Relaxed crystal structures

TlBiSe2 (P4/mmm), relaxed in r2SCAN+rVV10:
{"group": "P4/mmm", "cell": {"a": 4.293, "c": 6.024}, "sites": [["Bi", "1a", 0, 0, 0], ["Tl", "1d", 0.5, 0.5, 0.5], ["Se", "1c", 0.5, 0.5, 0], ["Se", "1b", 0, 0, 0.5]]}

BiSnSe2 (P4/mmm), relaxed in r2SCAN+rVV10:
{"group": "P4/mmm", "cell": {"a": 4.277, "c": 6.053}, "sites": [["Bi", "1a", 0, 0, 0], ["Sn", "1d", 0.5, 0.5, 0.5], ["Se", "1c", 0.5, 0.5, 0], ["Se", "1b", 0, 0, 0.5]]}

BiAlSe2 (I4/mcm), relaxed in r2SCAN:
{"group": "I4/mcm", "cell": {"a": 8.44, "c": 6.151}, "sites": [["Bi", "4a", 0, 0, 0.25], ["Al", "4b", 0, 0.5, 0.25], ["Se", "8h", 0.1562, 0.6562, 0]]}

BiWSe2 (P-6m2), relaxed in r2SCAN+rVV10:
{"group": "P-6m2", "cell": {"a": 3.29, "c": 10.839}, "sites": [["Bi", "1a", 0, 0, 0], ["W", "1d", "1/3", "2/3", 0.5], ["Se", "2g", 0, 0, 0.3458]]}

BiAsSe2 (R-3m), relaxed in PBEsol:
{"group": "R-3m", "cell": {"a": 3.674, "c": 26.782}, "sites": [["Bi", "3a", 0, 0, 0], ["As", "3b", 0, 0, 0.5], ["Se", "6c", 0, 0, 0.1074]]}
